Relaxed point defects in MgPbSe2 (R-3m)

Each is one defect in a periodic cell, named by the atoms that it adds and removes. Nearby atoms may have rearranged, and its site needn't be the most stable one. Unless it was free, the lattice is the bulk crystal's, which may come from another functional.

Se in place of one Pb atom (Mg14Pb13Se29, charge +2), loosely relaxed in r2SCAN+rVV10:
56
Lattice="-10.1914 3.5304 0 -2.0383 10.5912 0 -2.0383 -1.1768 -13.6644" pbc="T T T"
Se -2.047 -1.155 -13.656
Se -4.082 2.267 -13.65
Se -8.211 2.402 -13.661
Se -10.177 5.9 -13.653
Se -6.047 5.89 -13.653
Se -12.274 9.424 -13.651
Se -8.152 9.416 -13.641
Mg -6.185 1.209 -12.19
Mg -4.066 4.636 -12.181
Mg -12.235 4.695 -12.11
Mg -8.11 4.741 -12.137
Mg -10.178 8.237 -12.119
Mg -6.089 8.252 -12.106
Mg -12.238 11.769 -12.118
Se -6.098 3.526 -10.73
Se -8.117 7.046 -10.672
Se -12.245 7.066 -10.688
Se -10.162 10.606 -10.69
Se -10.277 3.473 -10.58
Se -3.901 -0.092 -10.475
Se -4.049 7.245 -10.496
Pb -8.135 2.361 -8.76
Pb -4.096 2.367 -8.753
Pb -10.175 5.892 -8.769
Pb -12.223 9.407 -8.759
Pb -6.082 5.873 -8.748
Pb -8.162 9.415 -8.741
Se -4.061 9.429 -8.656
Se -2.045 0.902 -7.122
Se -12.442 11.917 -7.106
Se -5.969 8.307 -6.983
Se -8.166 4.732 -6.818
Se -4.036 4.692 -6.792
Se -10.207 8.222 -6.772
Se -8.194 11.748 -6.787
Pb -8.111 7.075 -5.005
Pb -10.183 3.546 -4.906
Pb -6.117 3.531 -4.944
Pb -2.051 3.526 -4.898
Pb -4.076 7.031 -4.884
Pb -10.224 10.601 -4.918
Pb -6.14 10.625 -4.903
Se -8.244 9.488 -3.072
Se -4.103 2.343 -2.969
Se -2.041 5.746 -3.029
Se -10.105 5.915 -3.043
Se -6.102 5.935 -2.999
Se -4.09 9.414 -2.988
Se -10.234 12.956 -3.003
Mg -2.042 1.161 -1.531
Mg -8.163 4.719 -1.524
Mg -4.103 4.697 -1.516
Mg -10.183 8.221 -1.502
Mg -6.083 8.236 -1.497
Mg -2.039 8.283 -1.5
Mg -8.18 11.778 -1.526

Se in place of one Pb atom (Mg14Pb13Se29, charge +1, atomic moments summing to 0.7 μB), loosely relaxed in r2SCAN+rVV10:
56
Lattice="-10.1914 3.5304 0 -2.0383 10.5912 0 -2.0383 -1.1768 -13.6644" pbc="T T T"
Se -4.077 2.281 -13.625
Se -12.221 2.359 -13.644
Se -6.048 5.883 -13.648
Se -12.265 9.44 -13.642
Se -8.137 9.417 -13.644
Mg -6.159 1.225 -12.174
Mg -4.05 4.646 -12.173
Mg -12.187 4.7 -12.113
Mg -8.085 4.758 -12.146
Mg -10.162 8.241 -12.128
Mg -6.07 8.263 -12.091
Mg -12.208 11.805 -12.111
Se -10.048 3.619 -10.788
Se -6.064 3.555 -10.69
Se -12.217 7.074 -10.693
Se -8.098 7.086 -10.659
Se -10.126 10.595 -10.672
Se -3.87 -0.069 -10.497
Se -4.023 7.275 -10.502
Pb -8.194 2.393 -8.804
Pb -4.077 2.361 -8.758
Pb -10.183 5.839 -8.808
Pb -12.218 9.411 -8.759
Pb -6.072 5.922 -8.705
Pb -8.105 9.407 -8.708
Se -4.058 9.438 -8.672
Se -2.055 0.875 -7.123
Se -12.482 11.907 -7.118
Se -8.175 4.703 -6.842
Se -4.04 4.683 -6.799
Se -10.222 8.229 -6.811
Se -8.208 11.768 -6.81
Se -6.2 8.167 -6.672
Pb -8.192 7.032 -4.964
Pb -6.148 10.597 -4.959
Pb -10.208 3.545 -4.906
Pb -6.123 3.531 -4.937
Pb -2.051 3.509 -4.872
Pb -4.11 7.048 -4.918
Pb -10.243 10.59 -4.935
Se -8.259 9.493 -3.08
Se -4.109 2.355 -2.98
Se -2.034 5.737 -3.005
Se -10.227 5.829 -2.951
Se -6.117 5.924 -2.991
Se -4.107 9.395 -2.985
Se -10.246 12.954 -3.01
Mg -2.052 1.154 -1.525
Mg -8.163 4.716 -1.529
Mg -4.102 4.678 -1.531
Mg -10.19 8.221 -1.516
Mg -6.096 8.237 -1.517
Mg -2.04 8.282 -1.5
Mg -8.174 11.784 -1.536
Se -6.126 3.536 -0.03
Se -8.143 7.125 -0.042

Mg in place of one Se atom (Mg15Pb14Se27, charge +2), relaxed in r2SCAN+rVV10:
56
Lattice="-10.1914 3.5304 0 -2.0383 10.5912 0 -2.0383 -1.1768 -13.6644" pbc="T T T"
Se -12.224 2.377 -13.66
Se -6.107 5.897 -13.661
Se -8.124 2.341 -13.65
Mg -6.115 1.162 -12.173
Mg -8.133 4.725 -12.175
Mg -6.122 8.243 -12.158
Mg -12.238 11.774 -12.168
Mg -12.215 4.734 -12.148
Mg -4.062 4.706 -12.147
Mg -10.211 8.217 -12.149
Se -4.067 0.045 -10.71
Se -8.179 7.042 -10.699
Se -12.235 7.054 -10.675
Se -4.055 7.06 -10.695
Se -10.132 10.564 -10.664
Se -10.203 3.489 -10.645
Se -6.145 3.593 -10.632
Pb -6.131 5.875 -8.871
Pb -8.164 9.436 -8.876
Pb -4.063 9.43 -8.908
Pb -4.069 2.372 -8.716
Pb -10.192 5.895 -8.708
Pb -12.227 9.405 -8.716
Pb -8.147 2.336 -8.639
Se -2.087 1.131 -6.833
Se -8.107 4.751 -6.837
Se -4.119 4.787 -6.844
Se -10.093 8.247 -6.846
Mg -6.103 8.242 -6.838
Se -8.112 11.69 -6.827
Se -12.331 11.762 -6.825
Pb -10.19 3.525 -4.963
Pb -6.126 3.513 -4.954
Pb -2.043 3.546 -5.032
Pb -10.194 10.604 -4.958
Pb -8.167 7.047 -4.774
Pb -4.067 7.037 -4.79
Pb -6.104 10.603 -4.797
Se -4.046 2.294 -3.038
Se -6.125 5.84 -2.96
Se -10.178 5.928 -3.031
Se -2.097 5.912 -3.005
Se -8.178 9.416 -2.977
Se -4.051 9.433 -2.972
Se -10.187 12.952 -2.996
Mg -2.055 1.163 -1.496
Mg -8.17 4.682 -1.523
Mg -4.079 4.727 -1.494
Mg -10.181 8.23 -1.501
Mg -6.11 8.238 -1.511
Mg -2.016 8.26 -1.517
Mg -8.17 11.771 -1.524
Se -2.069 3.544 -0.021
Se -8.158 7.039 -0.01
Se -10.191 10.59 -0.002
Se -6.124 10.58 -0.008

Mg in place of one Se atom (Mg15Pb14Se27, charge +4), loosely relaxed in r2SCAN+rVV10:
56
Lattice="-10.1914 3.5304 0 -2.0383 10.5912 0 -2.0383 -1.1768 -13.6644" pbc="T T T"
Se -4.17 2.686 -13.589
Se -10.406 5.769 -13.55
Se -12.232 9.447 -13.617
Se -8.416 9.624 -13.292
Mg -6.217 8.307 -12.193
Mg -6.118 1.31 -12.094
Mg -8.256 4.649 -12.133
Mg -12.291 4.706 -12.042
Mg -10.2 8.164 -12.035
Mg -12.032 11.671 -12.028
Mg -3.858 4.71 -11.948
Se -4.139 7.095 -10.855
Se -6.135 3.608 -10.813
Se -10.161 3.412 -10.717
Se -8.08 6.964 -10.743
Se -4.013 0.078 -10.623
Se -12.146 7.027 -10.546
Se -10.211 10.575 -10.506
Pb -6.026 5.853 -8.897
Pb -8.091 2.325 -8.78
Pb -10.076 5.831 -8.774
Pb -8.096 9.313 -8.817
Pb -4.009 9.403 -8.814
Pb -4.061 2.364 -8.723
Pb -12.221 9.438 -8.666
Se -1.991 1.211 -6.979
Se -6.007 8.142 -7.04
Se -10.186 8.168 -6.933
Se -7.991 11.541 -6.81
Se -12.104 11.763 -6.741
Se -8.155 4.563 -6.616
Se -4.107 4.826 -6.621
Pb -8.016 7.081 -5.168
Pb -5.934 10.443 -5.236
Pb -6.069 3.305 -4.992
Pb -1.995 3.502 -5.026
Pb -10.152 10.48 -4.982
Pb -10.176 3.515 -4.945
Pb -4.037 7.083 -4.938
Se -6.087 5.556 -3.178
Se -9.897 6.125 -3.133
Se -2.038 5.855 -3.033
Se -10.256 12.811 -3.035
Se -3.768 1.954 -2.894
Se -7.781 9.44 -2.881
Mg -6.717 7.448 -1.68
Mg -1.574 2.092 -1.569
Mg -8.26 4.516 -1.63
Mg -4.095 4.623 -1.634
Mg -10.051 8.442 -1.573
Mg -5.136 10.058 -1.628
Mg -1.89 8.084 -1.49
Mg -8.128 11.792 -1.446
Se -4.396 7.644 -0.59
Se -2.506 10.674 -0.402
Se -6.208 3.58 -0.073

Mg in place of one Se atom (Mg15Pb14Se27, charge -2), relaxed in r2SCAN+rVV10:
56
Lattice="-10.1914 3.5304 0 -2.0383 10.5912 0 -2.0383 -1.1768 -13.6644" pbc="T T T"
Se -10.204 5.909 -13.65
Se -4.076 2.353 -13.631
Se -8.132 9.476 -13.611
Mg -6.161 8.293 -12.176
Mg -12.212 11.814 -12.161
Mg -6.133 1.171 -12.072
Mg -4.08 4.638 -12.141
Mg -12.191 4.727 -12.113
Mg -8.143 4.696 -12.133
Mg -10.21 8.282 -12.096
Se -4.194 7.053 -10.898
Se -10.148 3.58 -10.78
Se -4.015 0.019 -10.666
Se -6.128 3.478 -10.708
Se -8.156 7.059 -10.702
Se -12.218 7.128 -10.65
Se -10.283 10.65 -10.64
Pb -5.996 6.107 -8.836
Pb -4.093 9.167 -8.822
Pb -4.077 2.361 -8.712
Pb -8.144 2.457 -8.676
Pb -10.234 5.795 -8.726
Pb -8.094 9.339 -8.698
Pb -12.277 9.506 -8.667
Se -10.326 8.241 -7.039
Se -2.099 1.007 -6.889
Se -6.132 1.223 -6.943
Se -8.097 4.868 -6.784
Mg -6.101 8.26 -6.836
Se -4.06 4.659 -6.723
Se -12.099 11.765 -6.632
Pb -2.047 3.424 -4.994
Pb -6.118 3.524 -4.958
Pb -4.141 7.132 -4.967
Pb -10.149 10.502 -5.004
Pb -10.15 3.62 -4.947
Pb -8.124 7.315 -4.872
Pb -6.233 10.387 -4.815
Se -4.063 2.408 -2.959
Se -1.949 5.822 -3.032
Se -6.176 5.866 -3.006
Se -4.075 9.417 -2.966
Se -10.204 12.876 -3.021
Se -10.231 5.838 -2.895
Se -8.041 9.419 -2.776
Mg -8.192 4.689 -1.558
Mg -4.062 4.717 -1.597
Mg -2.019 8.193 -1.573
Mg -2.043 1.192 -1.537
Mg -10.209 8.19 -1.51
Mg -6.073 8.185 -1.494
Mg -8.152 11.834 -1.528
Se -4.099 7 -0.062
Se -6.116 3.53 -0.04
Se -10.193 10.591 -0.003
Se -12.217 14.099 -0.021

Mg in place of one Se atom (Mg15Pb14Se27, charge -4), loosely relaxed in r2SCAN+rVV10:
56
Lattice="-10.1914 3.5304 0 -2.0383 10.5912 0 -2.0383 -1.1768 -13.6644" pbc="T T T"
Se -8.147 2.387 -13.659
Se -10.173 5.843 -13.645
Se -12.072 9.308 -13.57
Mg -6.166 1.269 -12.161
Mg -12.316 4.7 -12.148
Mg -8.232 4.676 -12.081
Mg -4.036 4.706 -12.14
Mg -10.098 8.174 -12.074
Mg -12.191 11.758 -12.124
Mg -6.112 8.27 -12.03
Se -6.116 3.622 -10.887
Se -4.052 7.042 -10.854
Se -4.215 0.051 -10.842
Se -10.265 3.535 -10.806
Se -12.232 7.004 -10.771
Se -8.065 7.042 -10.766
Se -10.184 10.575 -10.738
Pb -4.207 9.447 -8.909
Pb -12.282 9.418 -8.819
Pb -8.09 2.385 -8.73
Pb -4.153 2.402 -8.656
Pb -10.282 5.883 -8.721
Pb -6.101 5.908 -8.623
Pb -8.125 9.408 -8.618
Se -12.356 11.853 -7.314
Se -2.1 1.109 -7.111
Se -8.212 4.788 -6.958
Se -10.302 8.279 -6.875
Se -6.049 8.261 -6.946
Se -8.221 11.721 -6.857
Se -4.04 4.689 -6.772
Pb -2.034 3.237 -5.08
Pb -6.226 3.528 -5.076
Pb -8.121 7.272 -5.053
Pb -10.657 10.841 -4.985
Pb -10.302 3.126 -4.825
Pb -3.865 7.411 -4.754
Pb -5.126 10.145 -4.021
Se -6.294 5.794 -3.054
Se -8.389 9.48 -3.077
Se -4.219 2.631 -3.046
Se -2.006 5.648 -2.996
Se -10.025 6.001 -3.03
Se -10.047 12.883 -2.807
Mg -2.047 1.734 -1.913
Mg -6.612 8.116 -1.85
Mg -8.18 4.678 -1.576
Mg -4.218 4.83 -1.641
Mg -10.134 8.203 -1.575
Mg -11.723 11.306 -1.596
Mg -8.008 11.717 -1.631
Mg -3.985 9.458 -1.511
Se -3.904 7.184 -0.213
Se -6.116 10.514 -0.104
Se -2.059 10.563 -0.08
Se -2.037 3.558 -0.034

Mg in place of one Se atom (Mg15Pb14Se27, charge +3, atomic moments summing to 0.4 μB), loosely relaxed in r2SCAN+rVV10:
56
Lattice="-10.1914 3.5304 0 -2.0383 10.5912 0 -2.0383 -1.1768 -13.6644" pbc="T T T"
Se -4.166 2.685 -13.581
Se -10.408 5.772 -13.559
Se -12.222 9.448 -13.618
Se -8.334 9.598 -13.398
Mg -6.201 8.297 -12.187
Mg -6.121 1.282 -12.098
Mg -8.244 4.647 -12.119
Mg -10.163 8.191 -12.063
Mg -12.266 4.678 -12.032
Mg -12.052 11.674 -12.025
Mg -3.865 4.714 -11.937
Se -6.124 3.594 -10.768
Se -4.121 7.091 -10.834
Se -10.196 3.422 -10.744
Se -8.097 6.967 -10.746
Se -4.012 0.05 -10.644
Se -12.133 7.049 -10.563
Se -10.171 10.568 -10.557
Pb -10.093 5.817 -8.772
Pb -6.077 5.84 -8.817
Pb -8.091 9.335 -8.804
Pb -4.016 9.401 -8.809
Pb -8.086 2.305 -8.739
Pb -4.059 2.372 -8.701
Pb -12.221 9.448 -8.691
Se -6.003 8.171 -6.984
Se -1.985 1.183 -6.927
Se -10.19 8.172 -6.94
Se -8.065 11.608 -6.909
Se -8.133 4.603 -6.688
Se -4.087 4.793 -6.706
Se -12.126 11.764 -6.709
Pb -8.039 7.071 -5.161
Pb -6.08 3.33 -5.053
Pb -5.926 10.457 -5.119
Pb -2.018 3.515 -5.029
Pb -10.141 10.502 -4.995
Pb -10.249 3.492 -4.887
Pb -4.054 7.141 -4.898
Se -6.106 5.564 -3.182
Se -9.942 6.105 -3.123
Se -2.019 5.874 -3.038
Se -10.227 12.813 -3.028
Se -3.821 2.059 -2.898
Se -7.817 9.415 -2.873
Mg -5.035 9.967 -1.78
Mg -6.696 7.455 -1.657
Mg -8.253 4.519 -1.626
Mg -4.096 4.663 -1.626
Mg -10.072 8.424 -1.561
Mg -1.625 2.056 -1.547
Mg -1.882 8.091 -1.5
Mg -8.113 11.794 -1.465
Se -4.371 7.56 -0.526
Se -2.465 10.664 -0.386
Se -6.195 3.581 -0.062
